Relaxed structures from a DFT study of these cases:
- In in place of one Al atom in the top plane of the Al-terminated Al3Ta(110) surface
- In in place of one Al atom 1.1 Å below the Al-terminated Al3Ta(110) surface
- In in place of one Al atom 4.0 Å below the Al-terminated Al3Ta(110) surface
- In in place of one Al atom 5.3 Å below the Al-terminated Al3Ta(110) surface

They can include metastable forms, forms that only their symmetry keeps from distorting, and reference structures, such as a clean host or a free molecule. Many lattices were held, and may come from another functional. Learned potentials proposed many of the starting structures, and made any amorphous part.

A slab (41 Al, 1 In and 12 Ta atoms), relaxed in rev-vdW-DF2 with the first 18 atoms held:
54
Lattice="8.5481 0 0 -4.2741 8.1571 0 0 0 24.4" pbc="T T F"
Al 2.137 1.359 5.5
Al 6.411 1.359 5.5
Al -2.137 4.079 5.5
Al 2.137 4.079 5.5
Al -2.137 6.798 5.5
Al 2.137 6.798 5.5
Ta 0 0 6.859
Al 4.274 0 6.859
Al 0 2.719 6.859
Ta 4.274 2.719 6.859
Ta 0 5.438 6.859
Al 4.274 5.438 6.859
Al 2.137 1.359 8.219
Al 6.411 1.359 8.219
Al -2.137 4.079 8.219
Al 2.137 4.079 8.219
Al -2.137 6.798 8.219
Al 2.137 6.798 8.219
Al 0.002 0 9.591
Ta 4.274 0 9.606
Ta 0 2.719 9.608
Al 4.279 2.72 9.59
Al -0.001 5.438 9.59
Ta 4.274 5.438 9.608
Al 2.138 1.359 10.942
Al 6.412 1.36 10.943
Al 2.138 4.079 10.942
Al -2.137 6.797 10.943
Al 2.137 6.798 10.942
Al -2.136 4.079 10.959
Ta 0 0 12.313
Al 4.276 0 12.309
Al -0.001 2.72 12.314
Ta 4.277 2.718 12.31
Ta -0.003 5.439 12.31
Al 4.279 5.438 12.314
Al 2.137 1.358 13.641
Al 6.415 1.365 13.645
Al 2.137 4.079 13.639
Al -2.14 6.793 13.646
Al 2.138 6.799 13.641
Al -2.137 4.079 13.697
Ta 4.274 0 15.016
Ta 0.025 2.704 15.021
Ta 4.249 5.453 15.021
Al 0 0 15.239
Al 4.266 2.717 15.201
Al 0.008 5.439 15.201
Al 6.401 1.317 16.282
Al 2.142 1.367 16.279
Al 2.138 4.078 16.277
Al -2.126 6.839 16.283
Al 2.132 6.789 16.279
In -2.137 4.078 16.59

A slab (41 Al, 1 In and 12 Ta atoms), relaxed in rev-vdW-DF2 with the first 18 atoms held:
54
Lattice="8.5481 0 0 -4.2741 8.1571 0 0 0 24.4" pbc="T T F"
Al 2.137 1.359 5.5
Al 6.411 1.359 5.5
Al -2.137 4.079 5.5
Al 2.137 4.079 5.5
Al -2.137 6.798 5.5
Al 2.137 6.798 5.5
Ta 0 0 6.859
Al 4.274 0 6.859
Al 0 2.719 6.859
Ta 4.274 2.719 6.859
Ta 0 5.438 6.859
Al 4.274 5.438 6.859
Al 2.137 1.359 8.219
Al 6.411 1.359 8.219
Al -2.137 4.079 8.219
Al 2.137 4.079 8.219
Al -2.137 6.798 8.219
Al 2.137 6.798 8.219
Al 0 0 9.59
Ta 4.274 0 9.604
Ta 0 2.719 9.61
Al 4.274 2.72 9.587
Al 0 5.437 9.587
Ta 4.274 5.439 9.61
Al 2.136 1.36 10.943
Al 6.412 1.36 10.943
Al -2.137 4.079 10.945
Al 2.137 4.079 10.945
Al -2.138 6.798 10.943
Al 2.138 6.798 10.943
Ta 0 0 12.307
Al 4.274 0 12.307
Al 0 2.71 12.326
Ta 4.274 2.724 12.305
Ta 0 5.433 12.305
Al 4.274 5.448 12.326
Al 2.138 1.363 13.644
Al 6.41 1.363 13.644
Al -2.137 4.078 13.648
Al 2.137 4.079 13.648
Al -2.136 6.793 13.644
Al 2.136 6.794 13.644
Ta 4.274 0 15.009
Ta 0 2.755 15.033
Ta 4.274 5.402 15.033
Al 4.274 2.727 15.184
Al 0 5.43 15.184
In 0 0 15.538
Al 2.233 1.394 16.309
Al 6.315 1.394 16.309
Al -2.137 4.079 16.289
Al 2.137 4.079 16.289
Al -2.041 6.763 16.309
Al 2.04 6.763 16.309

A slab (41 Al, 1 In and 12 Ta atoms), relaxed in rev-vdW-DF2 with the first 18 atoms held:
54
Lattice="8.5481 0 0 -4.2741 8.1571 0 0 0 24.4" pbc="T T F"
Al 2.137 1.359 5.5
Al 6.411 1.359 5.5
Al -2.137 4.079 5.5
Al 2.137 4.079 5.5
Al -2.137 6.798 5.5
Al 2.137 6.798 5.5
Ta 0 0 6.859
Al 4.274 0 6.859
Al 0 2.719 6.859
Ta 4.274 2.719 6.859
Ta 0 5.438 6.859
Al 4.274 5.438 6.859
Al 2.137 1.359 8.219
Al 6.411 1.359 8.219
Al -2.137 4.079 8.219
Al 2.137 4.079 8.219
Al -2.137 6.798 8.219
Al 2.137 6.798 8.219
Ta 4.274 0.003 9.614
Ta 0 2.716 9.614
Al 4.275 2.72 9.602
Al 0.001 5.438 9.593
Ta 4.274 5.438 9.568
Al -4.274 8.156 9.602
Al -2.115 4.063 10.941
Al 2.115 4.063 10.941
Al -2.115 6.813 10.941
Al 2.115 6.813 10.941
Al 2.137 1.359 10.96
Al 6.411 1.359 10.96
Ta 0 0.054 12.335
Al 0.001 2.734 12.337
Ta 4.274 2.665 12.336
Ta 0 5.438 12.333
Al 0.001 8.142 12.337
In 4.274 5.438 12.359
Al 2.137 1.359 13.669
Al 6.411 1.359 13.669
Al -2.109 4.06 13.697
Al 2.109 4.06 13.697
Al -2.109 6.816 13.697
Al 2.109 6.816 13.697
Ta 4.274 0.004 15.06
Ta 0 2.715 15.06
Ta 4.274 5.438 15.146
Al 4.274 2.719 15.273
Al 0 5.438 15.274
Al -4.274 8.156 15.273
Al 2.137 1.359 16.317
Al 6.411 1.359 16.317
Al -2.132 4.073 16.339
Al 2.132 4.073 16.339
Al -2.132 6.803 16.339
Al 2.132 6.803 16.339

A slab (41 Al, 1 In and 12 Ta atoms), relaxed in rev-vdW-DF2 with the first 18 atoms held:
54
Lattice="8.5481 0 0 -4.2741 8.1571 0 0 0 24.4" pbc="T T F"
Al 2.137 1.359 5.5
Al 6.411 1.359 5.5
Al -2.137 4.079 5.5
Al 2.137 4.079 5.5
Al -2.137 6.798 5.5
Al 2.137 6.798 5.5
Ta 0 0 6.859
Al 4.274 0 6.859
Al 0 2.719 6.859
Ta 4.274 2.719 6.859
Ta 0 5.438 6.859
Al 4.274 5.438 6.859
Al 2.137 1.359 8.219
Al 6.411 1.359 8.219
Al -2.137 4.079 8.219
Al 2.137 4.079 8.219
Al -2.137 6.798 8.219
Al 2.137 6.798 8.219
Al 0.001 0 9.597
Ta 4.274 0 9.619
Ta -0.033 2.7 9.601
Al 4.328 2.71 9.595
Al -0.053 5.447 9.595
Ta 4.307 5.457 9.601
Al 2.137 1.308 10.956
Al 6.41 1.364 10.963
Al -2.137 4.079 10.967
In 2.137 4.079 10.978
Al -2.137 6.793 10.963
Al 2.137 6.849 10.956
Ta -0.001 0 12.33
Al 4.274 0 12.34
Al -0.05 2.71 12.351
Ta 4.306 2.7 12.36
Al 4.324 5.447 12.351
Ta -0.034 5.457 12.36
Al 2.136 1.367 13.665
Al 6.411 1.351 13.681
Al 2.136 4.079 13.74
Al 6.41 4.078 13.691
Al -2.139 6.807 13.681
Al 2.137 6.79 13.665
Ta 4.273 0 15.054
Ta 0.001 2.72 15.062
Ta 4.27 5.438 15.062
Al 8.547 0 15.264
Al 4.278 2.718 15.275
Al -0.007 5.439 15.275
Al 2.139 1.358 16.308
Al 6.411 1.36 16.321
Al 6.409 4.079 16.33
Al -2.14 6.798 16.32
Al 2.133 6.8 16.309
Al 2.135 4.079 16.353
